Relaxed crystal structures

Ca2PdO3 (Immm), relaxed in r2SCAN:
{"group": "Immm", "cell": {"a": 3.282, "b": 3.92, "c": 12.24}, "sites": [["Pd", "2a", 0, 0, 0], ["O", "2d", 0.5, 0, 0.5], ["O", "4i", 0, 0, 0.1656], ["Ca", "4i", 0, 0, 0.3507]]}

Ca3TiO5 (P4/mmm), relaxed in r2SCAN:
{"group": "P4/mmm", "cell": {"a": 3.744, "c": 8.392}, "sites": [["Ti", "1a", 0, 0, 0], ["O", "2f", 0, 0.5, 0], ["O", "2g", 0, 0, 0.2362], ["Ca", "2h", 0.5, 0.5, 0.2179], ["Ca", "1b", 0, 0, 0.5], ["O", "1d", 0.5, 0.5, 0.5]]}

Ca2ZrO3 (P63/mmc), relaxed in r2SCAN:
{"group": "P6_3/mmc", "cell": {"a": 3.255, "c": 16.855}, "sites": [["Zr", "2b", 0, 0, 0.25], ["O", "2a", 0, 0, 0], ["Ca", "4f", "1/3", "2/3", 0.0838], ["O", "4f", "1/3", "2/3", 0.6668]]}

Ca2HfO3 (P63/mmc), relaxed in r2SCAN:
{"group": "P6_3/mmc", "cell": {"a": 3.23, "c": 16.864}, "sites": [["Hf", "2b", 0, 0, 0.25], ["O", "2a", 0, 0, 0], ["Ca", "4f", "1/3", "2/3", 0.0841], ["O", "4f", "1/3", "2/3", 0.6676]]}

CaO (P63/mmc), relaxed in r2SCAN:
{"group": "P6_3/mmc", "cell": {"a": 3.362, "c": 16.901}, "sites": [["Ca", "2b", 0, 0, 0.25], ["O", "2a", 0, 0, 0], ["Ca", "4f", "1/3", "2/3", 0.0823], ["O", "4f", "1/3", "2/3", 0.6644]]}

Ca2TiO3 (P63/mmc), relaxed in r2SCAN:
{"group": "P6_3/mmc", "cell": {"a": 3.174, "c": 16.541}, "sites": [["Ti", "2b", 0, 0, 0.25], ["O", "2a", 0, 0, 0], ["Ca", "4f", "1/3", "2/3", 0.0866], ["O", "4f", "1/3", "2/3", 0.6727]]}

Ca2ThO3 (P63/mmc), relaxed in r2SCAN:
{"group": "P6_3/mmc", "cell": {"a": 3.45, "c": 17.523}, "sites": [["Th", "2b", 0, 0, 0.25], ["O", "2a", 0, 0, 0], ["Ca", "4f", "1/3", "2/3", 0.0778], ["O", "4f", "1/3", "2/3", 0.6554]]}

Ca2ZrO3 (P63/mmc), relaxed in r2SCANh:
{"group": "P6_3/mmc", "cell": {"a": 3.249, "c": 16.834}, "sites": [["Zr", "2b", 0, 0, 0.25], ["O", "2a", 0, 0, 0], ["Ca", "4f", "1/3", "2/3", 0.0839], ["O", "4f", "1/3", "2/3", 0.6667]]}
